Relaxed structures from a DFT study of the reaction Hf-O + NH3 → Hf-NH2 + H-O of one molecule with one Hf-O bond in amorphous HfO2

They can include metastable forms, forms that only their symmetry keeps from distorting, and reference structures, such as a clean host or a free molecule. Many lattices were held, and may come from another functional. Learned potentials proposed many of the starting structures, and made any amorphous part.

A cell of the film with the gas or its products, at a minimum along the reaction's path (3 H, 36 Hf, 1 N and 72 O atoms), relaxed in r2SCAN+rVV10:
112
Lattice="10.9357 -0.0286 -0.0295 -0.025 11.1974 -0.152 -0.031 -0.1551 10.9693" pbc="T T T"
Hf 2.198 6.068 -0.047
O 3.463 9.083 -0.035
O 4.333 6.335 0.114
Hf 10.356 8.118 0.123
O 10.306 0.904 0.302
O 7.765 0.779 0.443
Hf 8.097 5.639 0.502
O 9.247 4.07 1.042
Hf 5.103 8.204 1.041
O 2.227 0.193 1.121
O 1.245 7.373 1.126
O 4.258 2.474 1.248
O 2.82 4.523 1.164
Hf 4.852 4.476 1.289
O 5.56 10.354 1.285
Hf 5.988 1.236 1.373
O 6.635 6.839 1.38
Hf 2.273 2.299 1.548
Hf 2.001 9.291 1.48
O 9.506 6.909 1.568
Hf 9.129 10.936 1.587
O 0.53 3.44 1.746
O 10.704 9.337 1.93
O 6.454 3.168 1.99
O 3.455 8.022 2.254
O 8.189 9.395 2.618
O 8.075 5.269 2.848
O 7.697 0.743 2.874
Hf 10.193 4.473 2.914
O 5.042 5.285 3.104
O 5.658 8.481 3.079
O 5.216 0.787 3.281
Hf 6.459 10.307 3.347
O 10.139 0.313 3.449
O 1.941 1.673 3.433
Hf 9.702 8.068 3.386
O 2.322 9.898 3.444
Hf 6.665 6.704 3.491
Hf 7.188 3.646 3.745
O 9.104 3.062 3.853
O 10.662 6.287 3.874
Hf 3.75 8.443 4.281
Hf 0.906 11.039 4.301
O 0.74 4.121 4.414
O 8.123 7.5 4.553
O 2.743 6.584 4.664
O 10.789 9.195 4.708
O 4.123 3.193 4.771
Hf 8.854 1.171 4.88
Hf 4.991 1.426 5.096
O 6.882 2.226 5.127
O 6.566 5.076 5.055
O 5.289 7.167 5.086
O 4.972 10.168 5.114
O 7.348 10.902 5.091
Hf 1.969 2.71 5.227
Hf 4.268 5.269 5.17
O 0.225 1.622 5.325
Hf 0.987 5.864 5.476
O 3.049 0.882 5.585
O 2.845 8.925 5.967
O 2.575 4.549 6.229
O 9.556 11.003 6.222
O -0.033 7.243 6.538
O 1.146 10.809 6.466
O 9.154 2.382 6.604
Hf 6.751 6.419 6.665
Hf 10.679 9.256 6.826
Hf 6.443 10.194 6.758
Hf 3.201 10.621 6.834
O 4.881 5.637 7.049
O 7.094 8.377 7.008
O 5.254 0.937 7.167
O 8.471 5.431 7.177
Hf 10.792 1.242 7.297
O 1.615 2.35 7.372
O 0.38 4.951 7.387
H 2.156 8.086 7.514
O 4.781 9.721 7.91
Hf 8.392 3.489 8.093
O 6.393 3.875 8.09
N 1.506 8.554 8.148
O 9.472 8.309 8.189
Hf 2.071 4.126 8.277
Hf 10.043 6.271 8.252
O 7.464 10.431 8.496
O 10.622 10.892 8.584
Hf 5.522 2.149 8.744
O 6.525 6.639 8.722
H 2.052 9.199 8.716
H 1.175 7.861 8.838
O 2.784 10.985 8.895
O 7.501 1.86 9.029
O 9.966 2.126 9.023
O 3.982 3.451 8.98
O 2.979 5.849 8.97
Hf 5.03 5.351 9.123
Hf 7.621 8.412 9.169
O 9.292 4.54 9.577
Hf 8.781 0.379 9.741
O 0.377 6.769 9.796
Hf 4.532 10.186 9.864
O 1.072 4.387 10.033
O 8.684 6.928 10.131
O 5.929 8.729 10.219
Hf 1.148 0.067 10.3
O 5.248 0.868 10.309
O 1.498 2.039 10.6
O 6.247 4.518 10.724
O 0.826 9.384 10.664
O 8.897 9.55 10.665
Hf 10.608 3.111 10.752

A cell of the film with the gas or its products, at a minimum along the reaction's path (3 H, 36 Hf, 1 N and 72 O atoms), relaxed in r2SCAN+rVV10:
112
Lattice="10.9357 -0.0286 -0.0295 -0.025 11.1974 -0.152 -0.031 -0.1551 10.9693" pbc="T T T"
Hf 2.201 6.105 -0.065
O 3.436 9.091 -0.019
O 4.339 6.344 0.086
Hf 10.368 8.115 0.135
O 10.279 0.939 0.314
O 7.742 0.715 0.445
Hf 8.119 5.63 0.481
Hf 5.105 8.17 0.997
O 9.264 4.07 1.068
O 1.232 7.377 1.145
O 2.166 0.203 1.207
O 2.818 4.555 1.159
O 5.487 10.353 1.234
O 4.236 2.476 1.307
Hf 4.847 4.465 1.268
Hf 5.983 1.236 1.401
O 6.638 6.81 1.356
Hf 1.993 9.283 1.51
Hf 2.268 2.288 1.63
O 9.504 6.904 1.569
Hf 9.09 10.909 1.581
O 0.528 3.402 1.801
O 6.472 3.165 1.946
O 10.703 9.338 1.968
O 3.457 7.974 2.232
O 8.17 9.365 2.615
O 7.647 0.713 2.856
O 8.079 5.26 2.857
Hf 10.186 4.434 2.955
O 5.662 8.45 3.022
O 5.075 5.226 3.105
O 5.183 0.753 3.299
O 10.068 0.33 3.441
Hf 9.679 8.036 3.396
Hf 6.434 10.289 3.354
O 2.001 1.573 3.53
Hf 6.671 6.678 3.475
O 2.303 9.821 3.514
Hf 7.144 3.642 3.732
O 9.066 3.047 3.863
O 10.631 6.247 3.921
Hf 3.814 8.41 4.196
Hf 0.828 11.037 4.237
O 0.775 4.061 4.422
O 8.101 7.476 4.581
O 2.741 6.568 4.701
O 10.724 9.175 4.71
O 4.126 3.149 4.793
Hf 8.79 1.177 4.901
O 5.287 7.131 5.036
O 4.98 10.063 5.047
Hf 4.972 1.364 5.147
O 6.868 2.208 5.084
O 6.568 5.058 5.071
O 7.301 10.891 5.088
Hf 4.28 5.233 5.184
O 0.197 1.625 5.313
Hf 1.993 2.643 5.311
Hf 0.989 5.79 5.489
O 3.134 0.876 5.892
O 2.964 8.767 6.036
O 9.481 11.025 6.244
O 2.592 4.507 6.261
H 2.377 8.069 6.342
O 1.061 10.821 6.324
O 9.115 2.403 6.615
O 0.15 7.27 6.583
Hf 6.787 6.417 6.662
Hf 10.653 9.264 6.824
Hf 6.375 10.212 6.767
O 4.894 5.663 7.04
O 7.016 8.38 7.03
Hf 2.938 10.512 7.148
O 5.522 0.995 7.167
O 8.521 5.469 7.189
Hf 10.733 1.254 7.283
O 1.556 2.341 7.419
O 0.373 4.92 7.39
O 4.72 9.821 7.967
Hf 8.418 3.539 8.114
O 6.423 3.901 8.068
H 1.941 8.036 8.077
O 9.427 8.287 8.114
N 1.571 8.99 8.078
Hf 2.075 4.107 8.307
Hf 10.12 6.308 8.271
O 7.462 10.437 8.496
O 10.631 10.921 8.59
O 6.556 6.62 8.732
Hf 5.577 2.171 8.759
O 2.978 5.852 8.949
O 9.993 2.158 9.032
O 3.997 3.453 8.955
O 7.543 1.937 9.127
Hf 5.037 5.355 9.105
H 1.317 9.079 9.067
O 2.848 -0.004 9.209
Hf 7.62 8.413 9.158
O 9.304 4.574 9.622
Hf 8.768 0.395 9.741
O 0.438 6.86 9.771
O 1.061 4.419 10.05
Hf 4.541 10.235 9.961
O 8.717 6.947 10.127
O 5.915 8.723 10.196
O 5.276 0.92 10.344
Hf 1.116 0.121 10.36
O 1.514 2.074 10.676
O 6.238 4.504 10.703
O 0.811 9.427 10.718
O 8.916 9.543 10.653
Hf 10.618 3.117 10.78

A cell of the film after the reaction (3 H, 36 Hf, 1 N and 72 O atoms), relaxed in r2SCAN+rVV10:
112
Lattice="10.9357 -0.0286 -0.0295 -0.025 11.1974 -0.152 -0.031 -0.1551 10.9693" pbc="T T T"
Hf 2.191 6.108 -0.06
O 3.428 9.104 -0.011
O 4.331 6.347 0.087
Hf 10.358 8.119 0.135
O 10.271 0.942 0.317
O 7.737 0.729 0.443
Hf 8.115 5.632 0.485
Hf 5.097 8.173 0.998
O 9.266 4.079 1.078
O 1.223 7.38 1.149
O 2.143 0.202 1.233
O 2.813 4.561 1.166
O 5.489 10.354 1.23
O 4.23 2.479 1.306
Hf 4.844 4.467 1.267
Hf 5.976 1.24 1.398
O 6.628 6.808 1.36
Hf 1.982 9.282 1.521
Hf 2.262 2.292 1.639
O 9.492 6.913 1.569
Hf 9.079 10.915 1.582
O 0.525 3.404 1.816
O 6.47 3.168 1.942
O 10.701 9.347 1.974
O 3.448 7.976 2.229
O 8.162 9.366 2.613
O 7.636 0.718 2.853
O 8.077 5.262 2.87
Hf 10.183 4.439 2.971
O 5.65 8.45 3.023
O 5.083 5.215 3.109
O 5.173 0.759 3.291
O 10.053 0.342 3.442
Hf 9.668 8.04 3.397
Hf 6.427 10.293 3.351
O 1.994 1.58 3.542
Hf 6.665 6.68 3.478
O 2.299 9.797 3.56
Hf 7.133 3.642 3.733
O 9.056 3.05 3.871
O 10.646 6.261 3.91
Hf 3.809 8.407 4.193
Hf 0.816 11.047 4.229
O 0.761 4.08 4.456
O 8.093 7.474 4.586
O 2.763 6.544 4.663
O 10.7 9.189 4.702
O 4.11 3.141 4.8
Hf 8.78 1.182 4.907
O 5.286 7.136 5.041
O 4.993 10.079 5.025
Hf 4.954 1.351 5.146
O 6.854 2.204 5.083
O 6.558 5.054 5.083
O 7.311 10.885 5.084
Hf 4.282 5.223 5.181
O 0.191 1.621 5.321
Hf 1.984 2.652 5.324
Hf 1.002 5.831 5.491
O 3.123 0.864 5.904
O 3.045 8.675 6.116
O 2.595 4.518 6.268
O 1.055 10.797 6.302
O 9.469 11.034 6.265
O 9.111 2.412 6.62
O 0.054 7.259 6.564
Hf 6.785 6.423 6.662
H 3.317 7.947 6.696
Hf 10.634 9.257 6.813
Hf 6.372 10.219 6.763
O 4.871 5.708 7.045
O 7.017 8.386 7.03
O 5.519 0.994 7.165
O 8.51 5.466 7.194
Hf 2.904 10.479 7.152
Hf 10.724 1.258 7.292
O 1.548 2.349 7.424
O 0.384 4.946 7.399
H 1.832 8.005 7.972
O 4.709 9.809 7.959
Hf 8.405 3.543 8.119
O 6.406 3.909 8.059
O 9.423 8.306 8.142
N 1.532 8.973 8.07
Hf 2.066 4.119 8.309
Hf 10.103 6.315 8.271
O 7.443 10.442 8.504
O 10.632 10.933 8.598
O 6.552 6.623 8.731
Hf 5.565 2.174 8.754
O 9.982 2.165 9.038
O 3.99 3.463 8.959
O 2.97 5.865 8.951
O 7.529 1.94 9.121
Hf 5.031 5.361 9.108
H 1.308 9.027 9.068
O 2.833 -0.025 9.206
Hf 7.612 8.418 9.16
O 9.29 4.573 9.63
Hf 8.759 0.399 9.741
O 0.425 6.856 9.777
Hf 4.538 10.234 9.957
O 1.057 4.417 10.059
O 8.704 6.95 10.132
O 5.901 8.716 10.195
O 5.262 0.922 10.339
Hf 1.107 0.116 10.37
O 1.509 2.069 10.686
O 6.233 4.508 10.701
O 0.81 9.422 10.724
O 8.906 9.551 10.659
Hf 10.612 3.117 10.789

A cell of the film after the reaction (3 H, 36 Hf, 1 N and 72 O atoms), relaxed in r2SCAN+rVV10:
112
Lattice="10.9357 -0.0286 -0.0295 -0.025 11.1974 -0.152 -0.031 -0.1551 10.9693" pbc="T T T"
Hf 2.175 6.085 0.029
O 3.434 9.065 0.03
O 4.322 6.311 0.187
Hf 10.34 8.124 0.158
O 10.244 0.908 0.354
O 7.698 0.712 0.499
Hf 8.075 5.631 0.571
O 9.265 4.084 1.094
Hf 5.092 8.177 1.084
O 2.153 0.186 1.211
O 2.795 4.527 1.245
O 1.197 7.377 1.212
O 4.214 2.451 1.323
Hf 4.833 4.438 1.331
Hf 5.932 1.191 1.445
O 6.617 6.8 1.449
O 5.521 10.3 1.367
Hf 1.982 9.281 1.536
O 9.459 6.931 1.6
Hf 9.055 10.915 1.632
Hf 2.242 2.257 1.656
O 0.5 3.371 1.853
O 6.454 3.12 1.974
O 10.674 9.36 1.974
O 3.436 7.986 2.286
O 8.153 9.353 2.694
O 7.614 0.696 2.917
O 8.071 5.236 2.9
Hf 10.157 4.413 2.998
O 5.655 8.405 3.118
O 5.148 5.143 3.181
O 5.138 0.744 3.353
Hf 9.69 8.063 3.364
Hf 6.38 10.261 3.395
O 10.042 0.327 3.49
O 2.266 9.861 3.497
O 1.955 1.596 3.566
Hf 6.681 6.67 3.569
Hf 7.086 3.627 3.772
O 9.021 3.034 3.904
O 10.685 6.257 3.87
Hf 3.728 8.366 4.296
Hf 0.817 11.046 4.28
O 0.723 4.092 4.538
O 2.785 6.415 4.591
O 8.19 7.41 4.646
O 10.681 9.207 4.742
Hf 8.736 1.173 4.932
O 4.1 3.095 4.867
O 6.82 2.199 5.127
O 5.283 7.106 5.13
O 4.93 10.046 5.121
O 7.235 10.898 5.137
Hf 4.929 1.295 5.217
O 6.581 5.04 5.157
Hf 4.29 5.174 5.238
O 0.155 1.625 5.363
Hf 1.973 2.627 5.375
Hf 1.03 5.829 5.464
H 9.636 7.05 5.805
O 3.054 0.816 5.917
O 2.666 8.681 5.893
O 2.584 4.491 6.29
O 10.472 7.148 6.33
O 9.388 11.026 6.322
O 0.964 10.834 6.399
O 9.071 2.408 6.662
Hf 6.718 6.394 6.752
Hf 10.523 9.314 6.841
Hf 6.344 10.173 6.808
Hf 2.85 10.25 7.03
O 4.843 5.628 7.12
O 7.083 8.357 7.072
O 5.493 0.948 7.235
Hf 10.691 1.259 7.332
O 8.46 5.433 7.264
O 1.464 2.417 7.466
O 0.51 5.205 7.453
H 1.842 7.877 7.823
O 4.667 9.682 7.928
N 1.42 8.791 7.993
O 6.358 3.871 8.143
Hf 8.343 3.499 8.17
Hf 2.081 4.157 8.349
O 9.466 8.284 8.284
Hf 10.023 6.265 8.413
O 7.403 10.419 8.557
O 10.573 10.9 8.624
Hf 5.511 2.125 8.82
O 6.496 6.629 8.799
O 3.956 3.44 9.03
H 1.247 8.818 9.002
O 2.734 11.015 9.012
O 9.927 2.133 9.086
O 2.976 5.867 9.056
O 7.475 1.908 9.192
Hf 5.01 5.34 9.195
Hf 7.586 8.412 9.225
O 9.312 4.555 9.619
Hf 8.724 0.377 9.797
O 0.397 6.799 9.867
Hf 4.459 10.166 9.89
O 1.059 4.388 10.098
O 8.658 6.914 10.188
O 5.888 8.722 10.261
Hf 1.1 0.073 10.356
O 5.2 0.828 10.377
O 1.479 2.033 10.7
O 0.805 9.386 10.715
O 8.861 9.535 10.718
Hf 10.607 3.089 10.816
O 6.231 4.504 10.773

A cell of the film after the reaction (3 H, 36 Hf, 1 N and 72 O atoms), relaxed in r2SCAN+rVV10:
112
Lattice="10.9357 -0.0286 -0.0295 -0.025 11.1974 -0.152 -0.031 -0.1551 10.9693" pbc="T T T"
Hf 2.076 6.005 -0.055
O 3.486 8.914 -0.013
Hf 10.431 8.157 0.115
O 4.282 6.132 0.153
O 10.286 0.742 0.273
O 7.683 0.668 0.437
N 8.457 3.4 0.471
Hf 8.521 5.656 0.581
O 10.436 5.074 1.018
Hf 5.109 8.002 1.011
O 2.252 0.096 1.101
O 6.647 6.516 1.248
O 1.236 7.362 1.167
O 4.131 2.345 1.324
H 8.226 2.857 1.299
O 2.614 4.419 1.282
O 5.495 10.277 1.309
Hf 5.879 1.129 1.402
Hf 4.627 4.356 1.374
Hf 2.05 9.225 1.515
Hf 2.167 2.108 1.605
O 9.316 7.25 1.604
Hf 9.106 10.906 1.592
O 0.26 2.919 1.858
O 10.776 9.395 1.953
O 6.287 3.095 2.073
O 3.503 7.961 2.299
O 8.263 5.122 2.74
O 8.211 9.431 2.721
O 7.634 0.725 2.861
Hf 10.371 4.374 2.98
O 5.775 8.334 2.985
O 5.011 5.258 3.109
O 5.166 0.686 3.338
Hf 6.419 10.218 3.332
Hf 6.725 6.577 3.413
Hf 9.69 8.062 3.412
O 10.091 0.306 3.457
O 1.98 1.492 3.518
O 2.324 9.801 3.514
Hf 7.235 3.574 3.722
O 9.131 2.968 3.825
O 10.693 6.271 3.92
Hf 0.869 11 4.247
Hf 3.756 8.355 4.343
O 0.899 4.089 4.385
O 8.133 7.393 4.539
O 2.791 6.502 4.626
O 10.721 9.204 4.727
O 4.155 3.109 4.791
Hf 8.806 1.135 4.874
O 6.646 5.024 4.995
O 5.344 7.084 5.04
O 6.908 2.223 5.131
Hf 4.297 5.197 5.141
O 7.227 10.921 5.088
Hf 5.048 1.345 5.162
O 4.938 10.009 5.154
O 0.251 1.552 5.339
Hf 2.033 2.619 5.28
Hf 1.048 5.891 5.5
O 3.132 0.839 5.746
O 2.796 8.722 6.065
O 2.607 4.512 6.21
O 9.457 10.979 6.221
O 1.124 10.711 6.473
O 9.17 2.357 6.588
Hf 6.798 6.355 6.653
O 0.235 7.355 6.664
Hf 10.561 9.304 6.772
Hf 6.452 10.147 6.797
Hf 3.186 10.431 6.853
O 4.911 5.602 7.014
O 7.085 8.298 7.037
O 5.416 0.876 7.21
O 8.546 5.443 7.155
Hf 10.775 1.217 7.301
O 0.374 4.938 7.302
O 1.57 2.315 7.371
O 4.811 9.651 7.938
O 6.455 3.848 8.047
Hf 8.451 3.503 8.064
O 9.451 8.285 8.134
Hf 2.061 4.102 8.214
Hf 10.149 6.304 8.266
O 7.491 10.354 8.517
O 10.612 10.814 8.54
O 3.95 3.371 8.688
Hf 5.542 2.124 8.791
O 6.54 6.513 8.778
O 2.743 10.796 8.873
O 9.996 2.099 9.036
Hf 4.971 5.259 9.031
O 2.986 5.793 8.975
O 7.536 1.864 9.071
Hf 7.63 8.329 9.195
O 9.349 4.569 9.54
Hf 8.778 0.328 9.762
O 0.482 6.806 9.766
Hf 4.491 10.076 9.887
O 1.098 4.311 9.952
O 8.815 6.917 10.092
Hf 1.139 -0.008 10.252
O 5.174 0.786 10.312
O 5.941 8.645 10.255
O 5.74 3.81 10.55
O 1.457 1.962 10.628
O 0.906 9.331 10.636
H 8.027 2.683 10.682
O 8.902 9.494 10.668
Hf 10.627 3.116 10.821
H 6.672 3.686 10.861

A cell of the film with the gas or its products, at a minimum along the reaction's path (3 H, 36 Hf, 1 N and 72 O atoms), relaxed in r2SCAN+rVV10:
112
Lattice="10.9357 -0.0286 -0.0295 -0.025 11.1974 -0.152 -0.031 -0.1551 10.9693" pbc="T T T"
Hf 2.231 5.977 0.028
O 3.491 8.979 -0.038
Hf 10.41 8.069 0.063
O 4.387 6.245 0.2
O 10.312 0.849 0.297
O 7.77 0.719 0.463
Hf 8.163 5.575 0.522
Hf 5.143 8.121 1.047
O 2.247 0.132 1.076
O 9.265 4 1.121
O 1.245 7.322 1.125
O 4.281 2.392 1.221
O 2.853 4.437 1.23
Hf 4.894 4.388 1.331
O 5.612 10.267 1.343
Hf 5.986 1.148 1.372
O 6.698 6.784 1.405
Hf 2.02 9.236 1.44
Hf 2.29 2.233 1.544
O 9.564 6.84 1.532
Hf 9.148 10.871 1.598
O 0.557 3.384 1.786
O 10.72 9.29 1.884
O 6.474 3.076 2.016
O 3.47 7.95 2.239
O 8.208 9.334 2.618
O 7.722 0.677 2.901
O 8.132 5.242 2.908
Hf 10.252 4.439 2.989
O 5.666 8.39 3.09
O 5.13 5.173 3.152
O 5.218 0.721 3.279
Hf 9.746 7.988 3.343
Hf 6.469 10.227 3.34
O 10.171 0.268 3.448
O 1.942 1.618 3.433
O 2.337 9.857 3.37
Hf 6.705 6.658 3.535
Hf 7.197 3.623 3.757
O 9.116 3.024 3.89
O 10.732 6.269 3.917
Hf 3.76 8.357 4.237
Hf 0.956 10.985 4.285
O 0.768 4.101 4.501
O 8.164 7.498 4.543
O 2.809 6.49 4.642
O 10.758 9.186 4.668
Hf 8.835 1.139 4.844
O 4.117 3.109 4.779
Hf 5.002 1.342 5.09
O 6.861 2.199 5.121
O 6.597 5.029 5.115
O 5.304 7.109 5.129
O 4.974 10.06 5.087
O 7.276 10.91 5.107
Hf 1.967 2.664 5.247
Hf 4.291 5.18 5.204
O 0.228 1.536 5.347
O 3.015 0.796 5.569
Hf 1.049 5.877 5.641
O 2.725 9.006 5.809
O 9.44 10.963 6.216
O 2.614 4.428 6.302
O 10.766 7.231 6.52
O 1.062 10.689 6.533
O 9.134 2.328 6.617
Hf 6.747 6.349 6.725
Hf 10.45 9.293 6.731
Hf 6.413 10.094 6.742
H 2.295 7.922 6.788
Hf 3.164 10.581 6.835
O 7.16 8.304 7.029
O 4.879 5.571 7.104
O 5.218 0.819 7.168
O 8.467 5.384 7.25
Hf 10.76 1.199 7.306
N 2.251 7.008 7.261
O 1.599 2.246 7.406
O 0.368 4.882 7.449
H 3.22 6.742 7.421
O 4.731 9.574 7.845
Hf 8.412 3.443 8.131
O 6.402 3.785 8.119
H 1.819 7.102 8.18
Hf 2.058 3.997 8.35
Hf 10.069 6.267 8.284
O 9.505 8.327 8.272
O 7.423 10.378 8.495
O 10.572 10.836 8.571
Hf 5.535 2.022 8.745
O 6.506 6.585 8.78
O 2.74 10.855 8.855
O 9.979 2.086 9.036
O 3.995 3.283 8.971
O 7.515 1.8 9.056
O 3.07 5.609 9.138
Hf 5.094 5.2 9.184
Hf 7.633 8.361 9.197
O 9.273 4.469 9.664
O 0.488 6.78 9.717
Hf 8.766 0.313 9.754
Hf 4.487 10.065 9.797
O 1.045 4.346 10.104
O 8.733 6.864 10.108
O 5.936 8.69 10.229
Hf 1.143 0.006 10.266
O 5.237 0.723 10.295
O 1.507 1.987 10.591
O 0.866 9.325 10.606
O 8.893 9.496 10.674
Hf 10.596 3.041 10.806
O 6.288 4.423 10.769

A cell of the film with the gas or its products, at a minimum along the reaction's path (3 H, 36 Hf, 1 N and 72 O atoms), relaxed in r2SCAN+rVV10:
112
Lattice="10.9357 -0.0286 -0.0295 -0.025 11.1974 -0.152 -0.031 -0.1551 10.9693" pbc="T T T"
Hf 2.231 6.009 -0.016
O 3.497 9.022 -0.012
O 4.372 6.262 0.132
Hf 10.403 8.065 0.106
O 10.323 0.864 0.319
O 7.779 0.671 0.471
Hf 8.151 5.563 0.504
Hf 5.139 8.118 1.039
O 2.227 0.135 1.146
O 9.285 4.002 1.097
O 1.259 7.316 1.144
O 2.858 4.462 1.195
O 4.275 2.397 1.309
Hf 4.893 4.384 1.298
O 5.563 10.274 1.295
Hf 6.013 1.157 1.411
O 6.667 6.738 1.398
Hf 2.032 9.225 1.481
Hf 2.294 2.22 1.606
O 9.548 6.832 1.554
Hf 9.153 10.862 1.598
O 0.559 3.359 1.816
O 10.726 9.278 1.916
O 6.514 3.082 1.961
O 3.478 7.923 2.244
O 8.202 9.31 2.603
O 7.703 0.65 2.888
O 8.126 5.205 2.901
Hf 10.214 4.385 2.987
O 5.685 8.378 3.073
O 5.161 5.092 3.154
O 5.214 0.679 3.314
Hf 9.706 7.973 3.341
Hf 6.462 10.208 3.345
O 2.334 9.817 3.43
O 10.148 0.26 3.461
O 1.981 1.558 3.506
Hf 6.698 6.621 3.519
Hf 7.154 3.589 3.754
O 9.085 2.987 3.882
O 10.693 6.22 3.933
Hf 3.764 8.308 4.261
Hf 0.932 10.974 4.284
O 0.755 4.028 4.505
O 2.81 6.392 4.604
O 8.153 7.449 4.562
O 10.704 9.154 4.672
Hf 8.807 1.121 4.871
O 4.119 3.047 4.855
O 6.863 2.14 5.087
O 6.615 4.999 5.125
O 5.308 7.064 5.087
O 7.297 10.839 5.082
Hf 4.965 1.249 5.162
Hf 4.319 5.139 5.219
O 4.953 10.024 5.157
Hf 1.997 2.604 5.314
O 0.237 1.508 5.364
Hf 1.053 5.805 5.513
O 3.038 0.717 5.763
O 2.705 8.713 5.841
O 9.427 10.955 6.25
O 2.615 4.459 6.291
O 1.043 10.64 6.5
O 9.141 2.318 6.628
O 0.157 7.276 6.635
Hf 6.787 6.353 6.71
Hf 10.47 9.264 6.715
Hf 6.44 10.143 6.78
Hf 3.068 10.26 6.945
O 7.128 8.316 7.032
O 4.902 5.596 7.086
O 5.47 0.899 7.186
O 8.531 5.408 7.223
Hf 10.768 1.18 7.318
O 1.571 2.288 7.423
O 0.423 4.912 7.412
H 1.617 7.881 7.737
O 4.798 9.661 7.943
Hf 8.438 3.462 8.126
O 6.441 3.828 8.092
O 9.493 8.259 8.193
Hf 2.093 4.045 8.329
Hf 10.13 6.254 8.289
N 2.234 8.499 8.271
H 3.053 7.896 8.393
O 7.483 10.378 8.523
O 10.62 10.829 8.596
Hf 5.587 2.089 8.769
O 6.549 6.578 8.762
O 10.016 2.087 9.044
O 4.017 3.369 8.978
O 3.02 5.76 9.008
O 2.837 11.015 8.965
O 7.558 1.856 9.122
Hf 5.068 5.266 9.148
Hf 7.642 8.358 9.194
H 1.82 8.611 9.204
O 9.32 4.49 9.643
Hf 8.798 0.329 9.77
O 0.466 6.77 9.778
Hf 4.545 10.16 9.902
O 1.083 4.344 10.079
O 8.733 6.875 10.133
O 5.949 8.674 10.23
Hf 1.187 0.03 10.296
O 5.294 0.824 10.349
O 0.877 9.331 10.641
O 1.533 1.997 10.653
O 6.276 4.43 10.73
O 8.936 9.486 10.668
Hf 10.635 3.042 10.804

A cell of the film after the reaction (3 H, 36 Hf, 1 N and 72 O atoms), relaxed in r2SCAN+rVV10:
112
Lattice="10.9357 -0.0286 -0.0295 -0.025 11.1974 -0.152 -0.031 -0.1551 10.9693" pbc="T T T"
Hf 2.171 6.082 -0.04
Hf 10.392 8.122 0.006
O 3.535 9.11 -0.033
O 4.333 6.337 0.06
O 10.378 0.925 0.288
O 7.848 0.849 0.49
Hf 8.129 5.556 0.525
O 2.181 0.294 1.044
Hf 5.151 8.157 1.036
O 4.342 2.475 1.127
O 2.854 4.496 1.117
O 1.253 7.408 1.11
O 9.218 3.986 1.169
Hf 4.892 4.484 1.312
O 5.681 10.329 1.33
Hf 6.028 1.216 1.361
O 6.613 6.683 1.404
Hf 2.012 9.322 1.401
Hf 2.35 2.344 1.487
O 9.524 6.881 1.496
Hf 9.232 10.909 1.614
O 0.535 3.33 1.785
O 10.727 9.3 1.829
O 6.449 3.159 2.108
O 3.469 8.025 2.207
O 8.243 9.379 2.553
O 7.829 0.721 2.948
Hf 10.28 4.415 3.013
O 8.168 5.225 2.966
O 5.715 8.41 3.044
O 4.949 5.319 3.131
O 5.29 0.785 3.273
Hf 9.759 7.993 3.281
O 2.363 10.007 3.261
Hf 6.525 10.257 3.326
O 2.306 2.078 3.407
O 10.3 0.113 3.498
Hf 6.71 6.634 3.518
Hf 7.301 3.55 3.827
O 10.762 6.269 3.83
O 9.209 2.967 3.926
Hf 3.793 8.403 4.192
O 8.16 7.557 4.439
Hf 1.032 10.738 4.533
O 0.739 4.173 4.637
O 2.761 6.628 4.704
Hf 8.968 1.004 4.836
O 0.012 8.953 4.767
O 4.129 3.214 5.049
O 5.083 10.075 5.027
Hf 4.961 1.404 5.078
O 6.569 5.029 5.054
Hf 4.272 5.299 5.147
O 5.336 7.162 5.124
O 7.456 10.789 5.11
O 6.854 2.146 5.176
O 0.364 1.456 5.298
Hf 1.972 2.722 5.261
O 3.003 0.786 5.536
O 2.715 9.226 5.602
Hf 0.905 6.036 5.673
O 9.713 10.809 6.125
O 2.576 4.708 6.404
O 10.239 6.947 6.447
O 9.159 2.195 6.59
Hf 6.756 6.314 6.722
Hf 6.462 10.034 6.678
O 1.158 10.659 6.705
Hf 10.682 8.99 6.843
Hf 3.225 10.622 6.859
O 7.252 8.257 7.023
O 5.185 0.78 7.141
O 4.87 5.595 7.077
H 2.507 7.982 7.142
H 2.864 5.224 7.205
N 1.542 7.68 7.241
Hf 10.791 1.112 7.29
O 8.393 5.242 7.257
O 1.608 2.245 7.386
O 0.408 4.841 7.612
O 4.756 9.511 7.8
Hf 8.376 3.337 8.087
O 6.342 3.745 8.119
H 1.468 7.276 8.182
Hf 10.007 6.096 8.366
O 9.634 8.271 8.428
O 7.428 10.346 8.465
O 10.56 10.859 8.634
Hf 5.497 2.005 8.72
Hf 1.916 3.687 8.756
O 6.483 6.572 8.753
O 2.861 10.94 8.889
O 7.476 1.723 8.989
O 9.964 2.093 9.001
O 2.907 5.519 8.998
O 3.959 3.257 9.053
Hf 5.018 5.206 9.135
Hf 7.653 8.332 9.154
Hf 8.767 0.286 9.748
O 9.144 4.4 9.678
O 0.46 6.771 9.754
Hf 4.594 10.076 9.757
O 8.684 6.832 10.125
Hf 1.193 0.054 10.208
O 5.997 8.67 10.24
O 5.301 0.729 10.301
O 1.546 2.13 10.301
O 0.85 4.432 10.319
O 0.888 9.379 10.559
O 6.24 4.44 10.734
O 8.89 9.557 10.671
Hf 10.477 2.988 10.856
